Relaxed structures from a DFT study of SiCl4 adsorbed on bare θ-TaN(0001), ending in Ta

They can include metastable forms and reference structures, such as a clean host or a free molecule. Learned potentials proposed many of the starting structures, and made any amorphous part.

A slab (Cl4N36SiTa48), relaxed in r2SCAN+rVV10 with the first 36 atoms held:
89
Lattice="10.1499 0 0 -5.0749 8.79 0 0 0 30" pbc="T T F"
Ta 0 0 5
Ta 5.075 0 5
Ta 2.537 1.465 5
Ta 7.612 1.465 5
Ta 0 2.93 5
Ta 5.075 2.93 5
Ta -2.537 4.395 5
Ta 2.537 4.395 5
Ta 0 5.86 5
Ta 5.075 5.86 5
Ta -2.537 7.325 5
Ta 2.537 7.325 5
N 3.383 0 6.44
N 8.458 0 6.44
N 0.846 1.465 6.44
N 5.921 1.465 6.44
N -1.692 2.93 6.44
N 3.383 2.93 6.44
N 0.846 4.395 6.44
N 5.921 4.395 6.44
N -1.692 5.86 6.44
N 3.383 5.86 6.44
N -4.229 7.325 6.44
N 0.846 7.325 6.44
Ta 0 0 7.88
Ta 5.075 0 7.88
Ta 2.537 1.465 7.88
Ta 7.612 1.465 7.88
Ta 0 2.93 7.88
Ta 5.075 2.93 7.88
Ta -2.537 4.395 7.88
Ta 2.537 4.395 7.88
Ta 0 5.86 7.88
Ta 5.075 5.86 7.88
Ta -2.537 7.325 7.88
Ta 2.537 7.325 7.88
N 8.458 -0.001 9.322
N 0.843 1.466 9.328
N 5.922 1.464 9.321
N -1.692 2.934 9.333
N 3.383 2.931 9.324
N 0.843 4.395 9.326
N 5.925 4.396 9.326
N -1.692 5.858 9.334
N 3.384 5.857 9.329
N -4.228 7.324 9.326
N 0.845 7.32 9.324
N -1.695 8.787 9.326
Ta 10.146 0.001 10.764
Ta 2.535 1.466 10.764
Ta 7.609 1.468 10.763
Ta -0.003 2.929 10.778
Ta 5.079 2.931 10.756
Ta -2.534 4.396 10.785
Ta 2.537 4.395 10.765
Ta -0.001 5.857 10.774
Ta 5.078 5.861 10.768
Ta -2.537 7.322 10.775
Ta 2.537 7.319 10.762
Ta -0.004 8.785 10.756
N 3.389 0 12.195
N 0.845 1.465 12.195
N 5.919 1.459 12.173
N 3.401 2.946 12.169
N 8.456 2.931 12.233
N 0.842 4.391 12.202
N 5.918 4.39 12.197
N -1.685 5.86 12.232
N 3.385 5.85 12.216
N 0.849 7.324 12.181
N 5.92 7.319 12.186
N 3.359 8.787 12.169
Ta 5.116 0.024 13.612
Ta 7.602 1.398 13.636
Ta 2.576 1.498 13.635
Ta 5.067 2.915 13.616
Ta 2.504 4.343 13.642
Ta 5.094 5.83 13.643
Ta 0.03 5.877 13.648
Ta 2.51 7.364 13.64
Ta 5.044 8.76 13.625
Ta 0.052 2.931 13.67
Ta 7.57 4.398 13.693
Ta -2.571 7.382 13.672
Si 1.533 0.219 15.549
Cl 8.437 2.825 15.479
Cl 3.375 5.837 15.463
Cl -1.651 5.966 15.487
Cl 1.654 0.179 17.596

A slab (Cl4N36SiTa48), relaxed in r2SCAN+rVV10 with the first 36 atoms held:
89
Lattice="10.1499 0 0 -5.0749 8.79 0 0 0 30" pbc="T T F"
Ta 0 0 5
Ta 5.075 0 5
Ta 2.537 1.465 5
Ta 7.612 1.465 5
Ta 0 2.93 5
Ta 5.075 2.93 5
Ta -2.537 4.395 5
Ta 2.537 4.395 5
Ta 0 5.86 5
Ta 5.075 5.86 5
Ta -2.537 7.325 5
Ta 2.537 7.325 5
N 3.383 0 6.44
N 8.458 0 6.44
N 0.846 1.465 6.44
N 5.921 1.465 6.44
N -1.692 2.93 6.44
N 3.383 2.93 6.44
N 0.846 4.395 6.44
N 5.921 4.395 6.44
N -1.692 5.86 6.44
N 3.383 5.86 6.44
N -4.229 7.325 6.44
N 0.846 7.325 6.44
Ta 0 0 7.88
Ta 5.075 0 7.88
Ta 2.537 1.465 7.88
Ta 7.612 1.465 7.88
Ta 0 2.93 7.88
Ta 5.075 2.93 7.88
Ta -2.537 4.395 7.88
Ta 2.537 4.395 7.88
Ta 0 5.86 7.88
Ta 5.075 5.86 7.88
Ta -2.537 7.325 7.88
Ta 2.537 7.325 7.88
N 0.844 1.461 9.322
N 5.922 1.464 9.32
N 3.383 2.93 9.32
N 8.458 2.928 9.32
N 0.846 4.395 9.32
N 5.919 4.397 9.322
N -1.693 5.86 9.32
N 3.384 5.862 9.325
N 0.849 7.324 9.322
N 5.917 7.324 9.325
N -1.693 8.789 9.32
N 3.384 8.786 9.325
Ta 5.077 0 10.764
Ta 2.536 1.463 10.764
Ta 7.614 1.462 10.768
Ta -0.001 2.928 10.764
Ta 5.074 2.932 10.764
Ta -2.538 4.397 10.764
Ta 2.539 4.397 10.768
Ta 0.002 5.86 10.764
Ta 5.073 5.863 10.78
Ta -2.541 7.325 10.768
Ta 2.541 7.324 10.78
Ta 5.073 8.786 10.78
N 0.845 1.463 12.181
N 5.92 1.467 12.168
N 3.379 2.926 12.167
N 8.454 2.931 12.168
N 0.845 4.389 12.167
N 5.92 4.394 12.183
N -1.689 5.86 12.168
N 3.385 5.862 12.2
N 0.846 7.324 12.183
N 5.916 7.324 12.199
N -1.688 8.787 12.168
N 3.385 8.785 12.199
Ta 5.054 0.001 13.634
Ta 2.549 1.479 13.631
Ta 7.599 1.48 13.636
Ta 0.007 2.946 13.631
Ta 5.083 2.91 13.632
Ta -2.527 4.377 13.634
Ta 2.527 4.377 13.634
Ta -0.022 5.857 13.632
Ta -2.517 7.32 13.636
Ta 0.014 0.023 13.7
Ta 5.091 5.836 13.7
Ta 2.509 7.327 13.7
Cl 0.121 0.204 16.383
Cl 5.189 5.657 16.398
Cl 2.303 7.328 16.395
Si 4.23 7.329 17.103
Cl 4.234 7.342 19.128

A slab (Cl4N36SiTa48), relaxed in r2SCAN+rVV10 with the first 36 atoms held:
89
Lattice="10.1499 0 0 -5.0749 8.79 0 0 0 30" pbc="T T F"
Ta 0 0 5
Ta 5.075 0 5
Ta 2.537 1.465 5
Ta 7.612 1.465 5
Ta 0 2.93 5
Ta 5.075 2.93 5
Ta -2.537 4.395 5
Ta 2.537 4.395 5
Ta 0 5.86 5
Ta 5.075 5.86 5
Ta -2.537 7.325 5
Ta 2.537 7.325 5
N 3.383 0 6.44
N 8.458 0 6.44
N 0.846 1.465 6.44
N 5.921 1.465 6.44
N -1.692 2.93 6.44
N 3.383 2.93 6.44
N 0.846 4.395 6.44
N 5.921 4.395 6.44
N -1.692 5.86 6.44
N 3.383 5.86 6.44
N -4.229 7.325 6.44
N 0.846 7.325 6.44
Ta 0 0 7.88
Ta 5.075 0 7.88
Ta 2.537 1.465 7.88
Ta 7.612 1.465 7.88
Ta 0 2.93 7.88
Ta 5.075 2.93 7.88
Ta -2.537 4.395 7.88
Ta 2.537 4.395 7.88
Ta 0 5.86 7.88
Ta 5.075 5.86 7.88
Ta -2.537 7.325 7.88
Ta 2.537 7.325 7.88
N 3.381 0.002 9.323
N 8.46 0 9.323
N 0.845 1.463 9.328
N 5.922 1.464 9.322
N -1.689 2.928 9.323
N 3.381 2.927 9.323
N 0.844 4.392 9.322
N 5.922 4.394 9.321
N -1.693 5.86 9.322
N 3.382 5.859 9.32
N -4.23 7.326 9.323
N 0.845 7.326 9.321
Ta 0.001 0 10.777
Ta 5.075 0.003 10.767
Ta 2.534 1.465 10.778
Ta 7.616 1.465 10.77
Ta 0.002 2.927 10.777
Ta 5.075 2.929 10.765
Ta -2.535 4.396 10.766
Ta 2.535 4.391 10.763
Ta -0.001 5.861 10.764
Ta 5.074 5.859 10.764
Ta -2.54 7.328 10.769
Ta 2.538 7.324 10.765
N 3.384 0.004 12.187
N 0.842 1.457 12.198
N 5.926 1.464 12.175
N -1.688 2.931 12.186
N 3.384 2.931 12.183
N 0.845 4.402 12.18
N 5.924 4.394 12.174
N 3.377 5.849 12.171
N -1.696 5.865 12.173
N 0.845 7.329 12.174
N 5.916 7.319 12.183
N 3.384 8.784 12.184
Ta 5.066 0.011 13.642
Ta 7.612 1.462 13.644
Ta 5.091 2.936 13.636
Ta -2.527 4.39 13.642
Ta 2.546 4.418 13.623
Ta 5.075 5.83 13.632
Ta -0.004 5.88 13.636
Ta -2.536 7.314 13.642
Ta 2.513 7.317 13.637
Ta 2.553 1.464 13.674
Ta -0.008 2.95 13.671
Ta 5.037 8.726 13.703
Cl 1.508 2.591 15.813
Cl 5.152 8.412 16.34
Si 0.402 1.429 17.31
Cl -1.313 2.374 17.779
Cl 1.567 1.17 18.945

A slab (Cl4N36SiTa48), relaxed in r2SCAN+rVV10 with the first 36 atoms held:
89
Lattice="10.1499 0 0 -5.0749 8.79 0 0 0 30" pbc="T T F"
Ta 0 0 5
Ta 5.075 0 5
Ta 2.537 1.465 5
Ta 7.612 1.465 5
Ta 0 2.93 5
Ta 5.075 2.93 5
Ta -2.537 4.395 5
Ta 2.537 4.395 5
Ta 0 5.86 5
Ta 5.075 5.86 5
Ta -2.537 7.325 5
Ta 2.537 7.325 5
N 3.383 0 6.44
N 8.458 0 6.44
N 0.846 1.465 6.44
N 5.921 1.465 6.44
N -1.692 2.93 6.44
N 3.383 2.93 6.44
N 0.846 4.395 6.44
N 5.921 4.395 6.44
N -1.692 5.86 6.44
N 3.383 5.86 6.44
N -4.229 7.325 6.44
N 0.846 7.325 6.44
Ta 0 0 7.88
Ta 5.075 0 7.88
Ta 2.537 1.465 7.88
Ta 7.612 1.465 7.88
Ta 0 2.93 7.88
Ta 5.075 2.93 7.88
Ta -2.537 4.395 7.88
Ta 2.537 4.395 7.88
Ta 0 5.86 7.88
Ta 5.075 5.86 7.88
Ta -2.537 7.325 7.88
Ta 2.537 7.325 7.88
N 8.459 0.002 9.316
N 0.843 1.464 9.316
N 5.918 1.465 9.322
N -1.694 2.932 9.326
N 3.386 2.93 9.324
N 0.846 4.397 9.324
N 5.92 4.397 9.332
N -1.695 5.861 9.333
N 3.389 5.857 9.326
N -4.227 7.319 9.333
N 0.843 7.322 9.324
N -1.694 8.783 9.326
Ta 2.538 1.462 10.754
Ta 7.613 1.467 10.758
Ta -0.003 2.93 10.76
Ta 5.075 2.931 10.773
Ta -2.539 4.397 10.781
Ta 2.541 4.391 10.765
Ta -0.004 5.86 10.776
Ta 5.077 5.86 10.789
Ta -2.54 7.322 10.788
Ta 2.538 7.322 10.754
Ta 0 8.784 10.763
Ta 5.074 8.788 10.758
N 3.388 0.007 12.188
N 0.844 1.465 12.161
N 5.911 1.46 12.184
N 3.379 2.918 12.178
N 8.472 2.902 12.189
N 0.852 4.403 12.19
N 5.901 4.399 12.219
N -1.693 5.878 12.225
N 3.373 5.857 12.188
N 0.853 7.323 12.18
N 5.92 7.319 12.234
N 3.38 8.789 12.159
Ta -0.02 0.037 13.615
Ta 5.037 0.026 13.642
Ta 7.572 1.387 13.622
Ta 2.512 1.465 13.608
Ta 0.078 2.928 13.625
Ta -2.514 4.357 13.638
Ta 2.535 4.442 13.65
Ta 2.549 7.34 13.602
Ta 5.04 2.886 13.667
Ta 5.058 5.819 13.715
Ta 0.05 5.871 13.673
Ta -2.515 7.334 13.71
Cl 8.546 2.751 15.444
Cl 4.119 4.25 15.62
Cl -0.665 7.386 15.616
Cl 5.736 7.567 15.588
Si -3.021 5.396 15.823

A slab (Cl4N36SiTa48), relaxed in r2SCAN+rVV10 with the first 36 atoms held:
89
Lattice="10.1499 0 0 -5.0749 8.79 0 0 0 30" pbc="T T F"
Ta 0 0 5
Ta 5.075 0 5
Ta 2.537 1.465 5
Ta 7.612 1.465 5
Ta 0 2.93 5
Ta 5.075 2.93 5
Ta -2.537 4.395 5
Ta 2.537 4.395 5
Ta 0 5.86 5
Ta 5.075 5.86 5
Ta -2.537 7.325 5
Ta 2.537 7.325 5
N 3.383 0 6.44
N 8.458 0 6.44
N 0.846 1.465 6.44
N 5.921 1.465 6.44
N -1.692 2.93 6.44
N 3.383 2.93 6.44
N 0.846 4.395 6.44
N 5.921 4.395 6.44
N -1.692 5.86 6.44
N 3.383 5.86 6.44
N -4.229 7.325 6.44
N 0.846 7.325 6.44
Ta 0 0 7.88
Ta 5.075 0 7.88
Ta 2.537 1.465 7.88
Ta 7.612 1.465 7.88
Ta 0 2.93 7.88
Ta 5.075 2.93 7.88
Ta -2.537 4.395 7.88
Ta 2.537 4.395 7.88
Ta 0 5.86 7.88
Ta 5.075 5.86 7.88
Ta -2.537 7.325 7.88
Ta 2.537 7.325 7.88
N 3.38 0 9.326
N 8.462 0.001 9.326
N 0.845 1.463 9.334
N 5.922 1.463 9.329
N -1.69 2.929 9.326
N 3.382 2.925 9.323
N 0.842 4.392 9.326
N 5.921 4.395 9.322
N -1.695 5.861 9.328
N 3.384 5.86 9.321
N -4.229 7.329 9.333
N 0.845 7.326 9.324
Ta 0.003 0.001 10.785
Ta 5.075 0.001 10.765
Ta 2.537 1.462 10.774
Ta 7.616 1.466 10.768
Ta 0.001 2.928 10.775
Ta 5.074 2.924 10.762
Ta 2.534 4.39 10.756
Ta 7.608 4.396 10.765
Ta -0.003 5.861 10.764
Ta 5.072 5.863 10.763
Ta -2.54 7.324 10.779
Ta 2.541 7.326 10.756
N 0.853 1.465 12.233
N 5.923 1.455 12.216
N 3.386 2.929 12.181
N 8.458 2.923 12.186
N 0.851 4.395 12.194
N 5.896 4.392 12.169
N -1.692 5.859 12.196
N 3.381 5.854 12.173
N 0.864 7.341 12.168
N 5.919 7.326 12.233
N -1.695 8.786 12.202
N 3.381 8.785 12.197
Ta 7.632 1.435 13.643
Ta 2.567 1.482 13.648
Ta 5.047 2.969 13.64
Ta 2.578 4.419 13.613
Ta 7.58 4.364 13.625
Ta 5.065 5.793 13.637
Ta 0.04 5.894 13.634
Ta 2.53 7.31 13.616
Ta -0.034 8.738 13.642
Ta 10.108 0.003 13.693
Ta -0.034 2.988 13.672
Ta -2.485 7.325 13.671
Cl 5.913 1.442 15.463
Cl 0.886 1.572 15.488
Si -1.01 4.626 15.548
Cl 5.9 7.22 15.48
Cl -0.886 4.592 17.596

A slab (Cl4N36SiTa48), relaxed in rev-vdW-DF2 with the first 36 atoms held:
89
Lattice="10.1844 0 0 -5.0922 8.8199 0 0 0 30.102" pbc="T T F"
Ta 0 0 5.017
Ta 5.092 0 5.017
Ta 2.546 1.47 5.017
Ta 7.638 1.47 5.017
Ta 0 2.94 5.017
Ta 5.092 2.94 5.017
Ta -2.546 4.41 5.017
Ta 2.546 4.41 5.017
Ta 0 5.88 5.017
Ta 5.092 5.88 5.017
Ta -2.546 7.35 5.017
Ta 2.546 7.35 5.017
N 3.394 0 6.462
N 8.487 0 6.462
N 0.849 1.47 6.462
N 5.941 1.47 6.462
N -1.698 2.94 6.462
N 3.395 2.94 6.462
N 0.849 4.41 6.462
N 5.941 4.41 6.462
N -1.698 5.88 6.462
N 3.394 5.88 6.462
N -4.243 7.35 6.462
N 0.849 7.35 6.462
Ta 0 0 7.907
Ta 5.092 0 7.907
Ta 2.546 1.47 7.907
Ta 7.638 1.47 7.907
Ta 0 2.94 7.907
Ta 5.092 2.94 7.907
Ta -2.546 4.41 7.907
Ta 2.546 4.41 7.907
Ta 0 5.88 7.907
Ta 5.092 5.88 7.907
Ta -2.546 7.35 7.907
Ta 2.546 7.35 7.907
N 3.395 2.943 9.349
N -4.241 7.352 9.349
N 3.396 -0.001 9.35
N 8.483 0 9.355
N 0.845 1.476 9.353
N 5.943 1.467 9.355
N 8.486 2.939 9.366
N 0.845 4.407 9.36
N 5.948 4.41 9.353
N -1.698 5.875 9.36
N 3.393 5.881 9.35
N 0.845 7.344 9.356
Ta -0.002 0.002 10.796
Ta 2.544 1.477 10.792
Ta 7.636 1.466 10.815
Ta -0.004 2.941 10.826
Ta 5.095 2.94 10.796
Ta -2.543 4.407 10.826
Ta 2.545 4.411 10.797
Ta -0.002 5.877 10.817
Ta 5.099 5.882 10.792
Ta -2.545 7.35 10.797
Ta 2.544 7.345 10.8
Ta -0.004 8.816 10.8
N 3.395 0.014 12.217
N 0.858 1.454 12.217
N 5.917 1.463 12.215
N 3.405 2.95 12.213
N 0.86 4.414 12.25
N 5.922 4.41 12.217
N -1.7 5.892 12.25
N 3.407 5.887 12.217
N 0.843 7.341 12.231
N -4.24 7.364 12.213
N 3.4 8.796 12.215
N 8.477 2.923 12.283
Ta 0.04 0.008 13.671
Ta 5.09 0.012 13.694
Ta 7.576 1.362 13.721
Ta 2.593 1.469 13.656
Ta 0.012 2.889 13.733
Ta 5.079 2.979 13.671
Ta 2.612 4.424 13.674
Ta 7.588 4.394 13.734
Ta -0.003 5.875 13.712
Ta 5.068 5.92 13.656
Ta -2.567 7.414 13.674
Ta 2.558 7.354 13.694
Cl 1.041 4.394 15.546
Cl -1.808 6.04 15.546
Si 8.38 2.757 15.594
Cl 1.61 8.668 15.648
Cl -1.674 2.981 17.644

A slab (Cl4N36SiTa48), relaxed in vdW-DF2 with the first 36 atoms held:
89
Lattice="10.427 0 0 -5.2135 9.03 0 0 0 30.819" pbc="T T F"
Ta 0 0 5.137
Ta 5.214 0 5.137
Ta 2.606 1.505 5.137
Ta 7.82 1.505 5.137
Ta 0 3.01 5.137
Ta 5.214 3.01 5.137
Ta -2.606 4.515 5.137
Ta 2.606 4.515 5.137
Ta 0 6.02 5.137
Ta 5.213 6.02 5.137
Ta -2.606 7.525 5.137
Ta 2.606 7.525 5.137
N 3.475 0 6.616
N 8.689 0 6.616
N 0.869 1.505 6.616
N 6.083 1.505 6.616
N -1.738 3.01 6.616
N 3.475 3.01 6.616
N 0.869 4.515 6.616
N 6.083 4.515 6.616
N -1.738 6.02 6.616
N 3.475 6.02 6.616
N -4.345 7.525 6.616
N 0.869 7.525 6.616
Ta 0 0 8.095
Ta 5.214 0 8.095
Ta 2.606 1.505 8.095
Ta 7.82 1.505 8.095
Ta 0 3.01 8.095
Ta 5.214 3.01 8.095
Ta -2.606 4.515 8.095
Ta 2.606 4.515 8.095
Ta 0 6.02 8.095
Ta 5.213 6.02 8.095
Ta -2.606 7.525 8.095
Ta 2.606 7.525 8.095
N 8.687 0 9.577
N 0.867 1.508 9.575
N 6.083 1.503 9.577
N -1.738 3.01 9.582
N 3.474 3.01 9.572
N 0.867 4.511 9.577
N 6.087 4.515 9.575
N -1.74 6.016 9.577
N 3.473 6.021 9.575
N -4.344 7.524 9.572
N 0.868 7.524 9.578
N -1.736 9.028 9.576
Ta 5.214 -0.001 11.067
Ta 10.422 0.004 11.055
Ta 2.606 1.509 11.056
Ta 7.821 1.507 11.072
Ta -0.002 3.012 11.077
Ta 5.22 3.007 11.055
Ta -2.604 4.514 11.077
Ta 2.604 4.512 11.059
Ta -0.003 6.014 11.063
Ta 5.217 6.021 11.056
Ta -2.608 7.521 11.059
Ta 2.606 7.525 11.066
N 3.474 0 12.501
N 0.865 1.512 12.503
N 6.082 1.5 12.509
N 3.481 3.01 12.487
N 8.689 3.009 12.546
N 0.872 4.507 12.507
N 6.091 4.515 12.503
N -1.747 6.018 12.507
N 3.476 6.019 12.501
N -4.347 7.53 12.487
N 0.862 7.512 12.505
N 3.471 9.028 12.509
Ta 2.643 1.5 13.999
Ta 7.81 1.487 14.029
Ta 5.177 3.043 13.99
Ta 2.635 4.541 14.015
Ta 0.012 6.042 13.995
Ta 5.19 6.049 13.999
Ta 2.608 7.504 14.047
Ta -2.599 7.562 14.015
Ta -5.166 9.015 13.99
Ta -0.019 9.021 14.047
Ta 0.016 2.955 14.109
Ta 7.764 4.501 14.109
Cl 6.965 0.023 16.037
Cl 0.445 3.321 16.624
Cl -2.561 5.057 16.624
Si -1.659 3.148 17.91
Cl -1.009 4.272 19.598

A slab (Cl4N36SiTa48), relaxed in rev-vdW-DF2 with the first 36 atoms held:
89
Lattice="10.1844 0 0 -5.0922 8.8199 0 0 0 30.102" pbc="T T F"
Ta 0 0 5.017
Ta 5.092 0 5.017
Ta 2.546 1.47 5.017
Ta 7.638 1.47 5.017
Ta 0 2.94 5.017
Ta 5.092 2.94 5.017
Ta -2.546 4.41 5.017
Ta 2.546 4.41 5.017
Ta 0 5.88 5.017
Ta 5.092 5.88 5.017
Ta -2.546 7.35 5.017
Ta 2.546 7.35 5.017
N 3.394 0 6.462
N 8.487 0 6.462
N 0.849 1.47 6.462
N 5.941 1.47 6.462
N -1.698 2.94 6.462
N 3.395 2.94 6.462
N 0.849 4.41 6.462
N 5.941 4.41 6.462
N -1.698 5.88 6.462
N 3.394 5.88 6.462
N -4.243 7.35 6.462
N 0.849 7.35 6.462
Ta 0 0 7.907
Ta 5.092 0 7.907
Ta 2.546 1.47 7.907
Ta 7.638 1.47 7.907
Ta 0 2.94 7.907
Ta 5.092 2.94 7.907
Ta -2.546 4.41 7.907
Ta 2.546 4.41 7.907
Ta 0 5.88 7.907
Ta 5.092 5.88 7.907
Ta -2.546 7.35 7.907
Ta 2.546 7.35 7.907
N 8.486 0 9.351
N 0.845 1.473 9.361
N 5.942 1.471 9.35
N -1.696 2.944 9.364
N 3.394 2.942 9.352
N 0.845 4.408 9.358
N 5.947 4.413 9.355
N -1.698 5.878 9.363
N 3.395 5.878 9.357
N -4.242 7.349 9.353
N 0.846 7.345 9.354
N -1.7 8.818 9.353
Ta 10.178 0 10.801
Ta 2.544 1.474 10.799
Ta 7.633 1.475 10.799
Ta -0.001 2.937 10.826
Ta 5.098 2.944 10.791
Ta -2.539 4.412 10.822
Ta 2.545 4.413 10.802
Ta -0.002 5.874 10.812
Ta 5.097 5.882 10.802
Ta -2.545 7.346 10.809
Ta 2.542 7.344 10.796
Ta -0.004 8.815 10.792
N 5.941 1.468 12.209
N 3.418 2.967 12.195
N 0.848 4.405 12.247
N 5.946 4.412 12.231
N 3.393 5.87 12.249
N -4.234 7.339 12.216
N 0.847 7.348 12.216
N -1.693 8.813 12.219
N 3.355 8.817 12.196
N 0.85 1.463 12.251
N -1.698 2.939 12.273
N -1.696 5.89 12.276
Ta 5.127 0.031 13.66
Ta 7.63 1.403 13.681
Ta 2.638 1.509 13.67
Ta 5.098 2.929 13.656
Ta 2.511 4.348 13.688
Ta 7.602 4.423 13.736
Ta 0.028 5.896 13.689
Ta 5.111 5.859 13.681
Ta -2.591 7.44 13.703
Ta 2.504 7.379 13.683
Ta 5.031 8.759 13.651
Ta 0.064 2.913 13.75
Cl 8.427 2.851 15.541
Cl 3.4 5.858 15.514
Cl -1.67 6.018 15.532
Si 1.241 0.78 15.578
Cl 1.168 0.884 17.648

A slab (Cl4N36SiTa48), relaxed in vdW-DF2 with the first 36 atoms held:
89
Lattice="10.427 0 0 -5.2135 9.03 0 0 0 30.819" pbc="T T F"
Ta 0 0 5.137
Ta 5.214 0 5.137
Ta 2.606 1.505 5.137
Ta 7.82 1.505 5.137
Ta 0 3.01 5.137
Ta 5.214 3.01 5.137
Ta -2.606 4.515 5.137
Ta 2.606 4.515 5.137
Ta 0 6.02 5.137
Ta 5.213 6.02 5.137
Ta -2.606 7.525 5.137
Ta 2.606 7.525 5.137
N 3.475 0 6.616
N 8.689 0 6.616
N 0.869 1.505 6.616
N 6.083 1.505 6.616
N -1.738 3.01 6.616
N 3.475 3.01 6.616
N 0.869 4.515 6.616
N 6.083 4.515 6.616
N -1.738 6.02 6.616
N 3.475 6.02 6.616
N -4.345 7.525 6.616
N 0.869 7.525 6.616
Ta 0 0 8.095
Ta 5.214 0 8.095
Ta 2.606 1.505 8.095
Ta 7.82 1.505 8.095
Ta 0 3.01 8.095
Ta 5.214 3.01 8.095
Ta -2.606 4.515 8.095
Ta 2.606 4.515 8.095
Ta 0 6.02 8.095
Ta 5.213 6.02 8.095
Ta -2.606 7.525 8.095
Ta 2.606 7.525 8.095
N 8.688 -0.001 9.573
N 0.864 1.507 9.584
N 6.083 1.505 9.572
N -1.736 3.013 9.587
N 3.475 3.011 9.574
N 0.866 4.514 9.581
N 6.088 4.517 9.578
N -1.738 6.017 9.587
N 3.477 6.018 9.58
N -4.343 7.524 9.576
N 0.867 7.519 9.576
N -1.741 9.027 9.576
Ta 5.22 3.014 11.047
Ta -0.006 9.023 11.048
Ta 10.42 0.002 11.06
Ta 2.602 1.509 11.058
Ta 7.814 1.509 11.057
Ta -0.002 3.006 11.085
Ta -2.599 4.516 11.082
Ta 2.608 4.518 11.06
Ta -0.002 6.013 11.07
Ta 5.22 6.023 11.059
Ta -2.606 7.521 11.069
Ta 2.604 7.517 11.054
N 0.869 1.501 12.537
N 6.082 1.497 12.488
N 3.497 3.035 12.478
N 0.873 4.506 12.534
N 6.092 4.52 12.517
N 3.477 6.01 12.537
N -4.333 7.517 12.502
N 0.871 7.519 12.5
N -1.74 9.024 12.507
N 3.432 9.028 12.482
N 8.685 3.008 12.565
N -1.736 6.027 12.57
Ta 5.254 0.035 13.983
Ta 7.806 1.424 14.013
Ta 2.706 1.545 14.014
Ta 5.215 2.995 13.98
Ta 2.567 4.447 14.019
Ta 0.037 6.034 14.023
Ta 5.241 5.992 14.011
Ta -2.652 7.617 14.038
Ta 2.558 7.562 14.013
Ta 5.15 8.96 13.991
Ta 0.079 2.985 14.082
Ta 7.771 4.522 14.073
Si 1.302 0.732 15.93
Cl 8.633 2.905 15.938
Cl 3.485 5.995 15.911
Cl -1.699 6.167 15.936
Cl 1.261 0.798 18.034
